Relaxed point defects in ZnBeS2 (R3m)

Each is one defect in a periodic cell, named by the atoms that it adds and removes. Nearby atoms may have rearranged, and its site needn't be the most stable one. Unless it was free, the lattice is the bulk crystal's, which may come from another functional.

As in place of one S atom (AsBe12S23Zn12, charge +3), relaxed in r2SCAN:
48
Lattice="-7.2584 2.0953 -5.9561 -1.8146 -7.3336 -5.9561 -9.073 1.0477 5.9561" pbc="T T T"
S -9.013 -5.257 -9.484
Be -9.051 -3.104 -8.953
S -8.996 -3.141 -6.851
S -7.223 -0.139 -6.913
S -5.429 -3.182 -6.85
S -12.738 -3.063 -6.821
Zn -10.861 -4.153 -6.259
Zn -7.225 -4.237 -5.95
Zn -9.087 -1.088 -5.922
Zn -5.408 -1.12 -5.906
Zn -14.251 -4.297 -5.767
Zn -7.479 1.609 -5.655
S -16.34 -1.074 -3.679
S -7.275 -4.27 -3.621
S -14.478 -4.196 -3.553
S -3.621 -4.19 -3.595
S -5.445 -1.086 -3.615
S -12.701 -1.013 -3.621
S -9.051 -1.021 -3.622
S -10.831 2.101 -3.584
S -10.789 -4.132 -3.458
Be -8.963 -5.489 -3.388
Be -12.679 -5.28 -2.979
Be -5.423 -5.244 -2.988
Be -14.499 -2.065 -2.979
Be -7.275 -2.121 -3
Be -3.624 -2.087 -2.979
Be -5.383 0.975 -2.957
Be -12.675 1.055 -3.007
Be -10.885 -1.887 -2.927
Be -9.051 1.029 -2.929
As -9.959 -4.906 -1.375
S -12.337 -5.181 -0.865
S -7.301 -2.209 -0.931
S -3.579 -2.073 -0.885
S -10.982 -1.839 -0.868
S -5.344 1.005 -0.878
S -12.817 1.174 -0.916
S -9.036 1.038 -0.846
Zn -7.208 -0.1 -0.112
Zn -5.426 -3.054 0.047
Zn -9.231 -2.979 -0.001
Zn -10.967 0.206 0.047
Zn -12.671 -3.029 0.072
Zn -3.639 -0.068 0.109
S -7.245 -0.138 2.193
S -10.882 0.031 2.34
Be -9.085 -1.077 2.896

As in place of one S atom (AsBe12S23Zn12, charge +2, atomic moments summing to 0.6 μB), loosely relaxed in r2SCAN:
48
Lattice="-7.2584 2.0953 -5.9561 -1.8146 -7.3336 -5.9561 -9.073 1.0477 5.9561" pbc="T T T"
As -8.466 -4.888 -9.888
Be -9.039 -2.866 -8.958
S -3.754 -6.218 -6.858
S -9.103 -3.18 -6.897
S -12.777 -3.132 -6.867
S -7.263 -0.137 -6.858
S -5.436 -3.136 -6.843
Zn -10.953 -4.172 -6.012
Zn -7.259 -4.184 -6.013
S -16.518 -3.252 -5.953
Zn -9.139 -1.102 -5.974
Zn -14.447 -4.277 -5.863
Zn -3.625 -4.141 -5.917
Zn -5.403 -1.064 -5.916
Zn -12.712 -1.047 -5.944
S -7.264 -4.193 -3.663
S -9.098 -1.09 -3.658
S -10.935 2.094 -3.655
S -14.348 -4.194 -3.577
S -10.845 -4.214 -3.647
S -3.646 -4.152 -3.626
S -5.417 -1.083 -3.625
S -12.678 -1.035 -3.641
S -16.25 -0.9 -3.571
Be -9.041 -5.223 -3.478
Be -12.65 -5.266 -2.986
Be -5.439 -5.234 -2.986
Be -14.443 -2.054 -2.957
Be -10.893 -2.122 -2.991
Be -7.252 -2.093 -2.986
Be -3.635 -2.101 -2.98
Be -5.185 0.938 -3.004
Be -12.728 1.054 -2.992
Be -9.562 0.763 -2.864
S -7.294 -2.166 -0.911
S -10.894 -2.098 -0.905
S -3.645 -2.102 -0.894
S -12.713 1.045 -0.907
S -9.076 1.045 -0.936
S -5.491 1.046 -0.942
Zn -7.274 -0.066 -0.057
Zn -10.905 -0.003 0.021
Zn -3.713 -0.027 -0.014
Zn -9.117 -3.039 0.099
S -10.882 0.004 2.33
S -7.258 0.044 2.306
Be -9.072 -0.989 2.971
Zn -9.345 0.894 5.534

As in place of one S atom (AsBe12S23Zn12, charge +1, atomic moments summing to 1.3 μB), relaxed in r2SCAN:
48
Lattice="-7.2584 2.0953 -5.9561 -1.8146 -7.3336 -5.9561 -9.073 1.0477 5.9561" pbc="T T T"
S -9.084 -5.239 -9.521
Be -9.089 -3.13 -8.913
S -12.722 -3.119 -6.867
S -3.607 -6.267 -6.846
S -9.081 -3.119 -6.833
S -5.438 -3.13 -6.845
S -7.239 0.059 -6.839
Zn -10.894 -4.192 -5.974
Zn -7.262 -4.202 -6.004
Zn -14.382 -4.264 -5.851
Zn -3.635 -4.172 -5.939
Zn -12.683 -1.031 -5.936
Zn -9.066 -1.028 -5.941
Zn -5.458 -1.047 -5.938
Zn -7.339 2.091 -5.828
S -10.888 -4.198 -3.657
S -7.245 -4.204 -3.7
S -14.518 -4.191 -3.587
S -3.631 -4.192 -3.63
S -12.692 -1.055 -3.627
S -9.069 -1.051 -3.633
S -5.454 -1.056 -3.63
S -16.338 -1.026 -3.556
S -10.887 2.093 -3.636
Be -9.033 -5.297 -3.196
Be -12.675 -5.258 -2.985
Be -5.445 -5.243 -3.025
Be -14.502 -2.078 -2.968
Be -10.866 -2.098 -2.99
Be -7.265 -2.119 -3.019
Be -3.639 -2.098 -2.982
Be -12.695 1.047 -3.012
Be -9.092 1.036 -2.967
Be -5.448 1.024 -2.971
As -9.069 -5.224 -0.995
S -7.266 -2.162 -0.918
S -10.876 -2.107 -0.892
S -3.617 -2.083 -0.892
S -9.09 1.042 -0.886
S -5.444 1.022 -0.894
S -12.729 1.062 -0.909
Zn -7.277 -0.047 -0.051
Zn -10.908 -0.001 0.013
Zn -3.625 0.006 0.012
Zn -9.089 -3.075 0.135
S -10.902 -0.001 2.323
S -7.258 -0.05 2.253
Be -9.078 -1.017 2.975

As in place of one S atom (AsBe25S49Zn25, charge -1), relaxed in r2SCAN:
100
Lattice="-9.073 -5.2383 5.9561 0 10.4766 5.9561 -9.073 5.2383 -5.9561" pbc="T T T"
Zn -9.074 5.237 -5.93
As -9.075 5.235 -3.609
Be -10.906 4.181 -2.982
Be -7.241 4.181 -2.988
Be -9.073 7.351 -2.988
S -16.334 1.047 -0.951
S -12.716 1.044 -0.898
S -5.436 1.042 -0.897
S -1.815 1.045 -0.946
S -9.076 1.053 -0.889
S -14.528 4.183 -0.898
S -10.92 4.171 -0.869
S -7.23 4.172 -0.874
S -3.62 4.184 -0.897
S -12.7 7.329 -0.889
S -5.449 7.331 -0.892
S -9.075 7.368 -0.873
S -10.89 10.487 -0.898
S -7.261 10.489 -0.898
S -9.077 13.622 -0.947
Zn -14.546 0.011 0.002
Zn -10.902 0.013 -0.001
Zn -7.254 0.012 0.002
Zn -3.607 0.009 0.01
Zn -16.336 3.113 0.003
Zn -12.722 3.133 0.023
Zn -5.428 3.133 0.023
Zn -1.81 3.114 0.005
Zn -9.075 3.163 -0.012
Zn -14.514 6.271 0
Zn -10.871 6.274 -0.011
Zn -7.277 6.274 -0.013
Zn -3.636 6.274 0.001
Zn -12.691 9.427 0.002
Zn -9.075 9.448 0.023
Zn -5.461 9.43 0
Zn -10.869 12.587 0.011
Zn -7.282 12.591 0.006
S -14.475 0 2.315
S -10.876 0.004 2.314
S -7.273 0.004 2.317
S -3.674 -0.002 2.324
S -12.706 3.141 2.332
S -9.075 3.144 2.318
S -5.441 3.139 2.333
S -16.31 3.177 2.315
S -1.837 3.178 2.319
S -14.508 6.293 2.314
S -10.888 6.284 2.318
S -7.26 6.284 2.318
S -3.643 6.294 2.316
S -12.707 9.414 2.317
S -9.074 9.432 2.333
S -5.442 9.412 2.316
S -10.91 12.533 2.324
S -7.238 12.533 2.319
Be -9.075 -1.053 2.963
Be -12.694 -1.035 2.964
Be -5.456 -1.039 2.965
Be -14.524 2.091 2.971
Be -10.887 2.099 2.97
Be -7.26 2.099 2.969
Be -3.623 2.092 2.975
Be -16.317 5.238 2.964
Be -12.7 5.237 2.97
Be -9.073 5.239 2.968
Be -5.448 5.236 2.971
Be -1.83 5.241 2.964
Be -14.522 8.382 2.963
Be -10.886 8.378 2.969
Be -7.262 8.378 2.971
Be -3.624 8.384 2.963
Be -12.701 11.51 2.964
Be -9.073 11.531 2.974
Be -5.449 11.509 2.964
S -9.073 -1.064 5.051
S -10.889 2.09 5.058
S -7.261 2.089 5.058
S -12.711 5.242 5.058
S -9.075 5.24 5.056
S -5.439 5.241 5.06
S -14.533 8.39 5.051
S -10.897 8.386 5.057
S -7.254 8.386 5.059
S -3.616 8.389 5.052
Zn -9.075 1.023 5.949
Zn -10.898 4.189 5.946
Zn -7.255 4.187 5.947
Zn -9.077 7.344 5.945
Zn -12.726 7.346 5.95
Zn -5.424 7.345 5.951
S -9.073 1.032 8.257
S -10.888 4.191 8.253
S -7.26 4.187 8.254
S -12.715 7.341 8.257
S -9.077 7.334 8.253
S -5.438 7.337 8.258
Be -9.075 3.123 8.901
Be -10.905 6.294 8.902
Be -7.248 6.292 8.897

As in place of one S atom (AsBe25S49Zn25, atomic moments summing to 0.6 μB), relaxed in r2SCAN:
100
Lattice="-9.073 -5.2383 5.9561 0 10.4766 5.9561 -9.073 5.2383 -5.9561" pbc="T T T"
As -9.073 5.234 -3.562
Be -10.974 4.14 -3.029
Be -7.175 4.144 -3.02
Be -9.07 7.43 -3.03
S -12.703 1.045 -0.895
S -5.447 1.044 -0.896
S -16.312 1.06 -0.892
S -9.076 1.053 -0.902
S -1.848 1.066 -0.899
S -14.52 4.194 -0.897
S -10.899 4.188 -0.914
S -7.247 4.185 -0.906
S -3.629 4.195 -0.897
S -12.703 7.334 -0.902
S -9.075 7.344 -0.916
S -5.448 7.334 -0.901
S -10.893 10.476 -0.897
S -7.256 10.477 -0.896
S -9.075 13.591 -0.892
Zn -14.503 -0.011 0.022
Zn -10.884 0.003 0.008
Zn -7.267 0.004 0.006
Zn -3.648 -0.009 0.022
Zn -12.708 3.142 0.012
Zn -5.438 3.14 0.013
Zn -16.332 3.161 0.02
Zn -9.075 3.155 -0.011
Zn -1.817 3.162 0.021
Zn -14.516 6.291 0.007
Zn -10.882 6.285 -0.01
Zn -7.268 6.284 -0.01
Zn -3.636 6.291 0.007
Zn -12.707 9.426 0.007
Zn -9.074 9.434 0.01
Zn -5.444 9.426 0.009
Zn -10.905 12.562 0.022
Zn -7.243 12.562 0.024
S -14.46 -0.007 2.321
S -10.875 0.002 2.321
S -7.273 0.002 2.319
S -3.685 -0.006 2.321
S -12.701 3.144 2.322
S -9.073 3.147 2.31
S -5.448 3.145 2.322
S -16.307 3.196 2.319
S -1.837 3.19 2.321
S -14.509 6.296 2.32
S -10.884 6.284 2.31
S -7.263 6.285 2.31
S -3.636 6.295 2.321
S -12.708 9.416 2.32
S -9.073 9.423 2.32
S -5.438 9.419 2.321
S -10.921 12.525 2.322
S -7.228 12.529 2.323
Be -12.676 -1.048 2.969
Be -9.073 -1.044 2.967
Be -5.471 -1.046 2.969
Be -14.515 2.096 2.967
Be -10.883 2.1 2.966
Be -7.263 2.099 2.966
Be -3.633 2.098 2.966
Be -12.696 5.24 2.966
Be -9.072 5.239 2.965
Be -5.449 5.242 2.965
Be -16.318 5.262 2.969
Be -1.828 5.258 2.968
Be -14.514 8.379 2.967
Be -10.887 8.376 2.966
Be -7.257 8.377 2.966
Be -3.633 8.379 2.967
Be -12.715 11.5 2.97
Be -9.073 11.519 2.966
Be -5.434 11.503 2.97
S -9.075 -1.047 5.058
S -10.89 2.096 5.059
S -7.261 2.097 5.058
S -12.703 5.238 5.058
S -9.075 5.239 5.059
S -5.447 5.24 5.058
S -14.519 8.379 5.058
S -10.889 8.382 5.058
S -7.261 8.383 5.058
S -3.631 8.38 5.058
Zn -9.076 1.051 5.965
Zn -10.889 4.191 5.966
Zn -7.26 4.192 5.965
Zn -12.701 7.333 5.965
Zn -9.074 7.335 5.965
Zn -5.449 7.334 5.964
S -9.076 1.056 8.278
S -10.887 4.191 8.282
S -7.26 4.192 8.281
S -12.698 7.328 8.277
S -9.072 7.332 8.281
S -5.45 7.33 8.277
Be -9.073 3.142 8.917
Be -10.89 6.288 8.913
Be -7.256 6.288 8.917
Zn -9.086 5.243 11.769
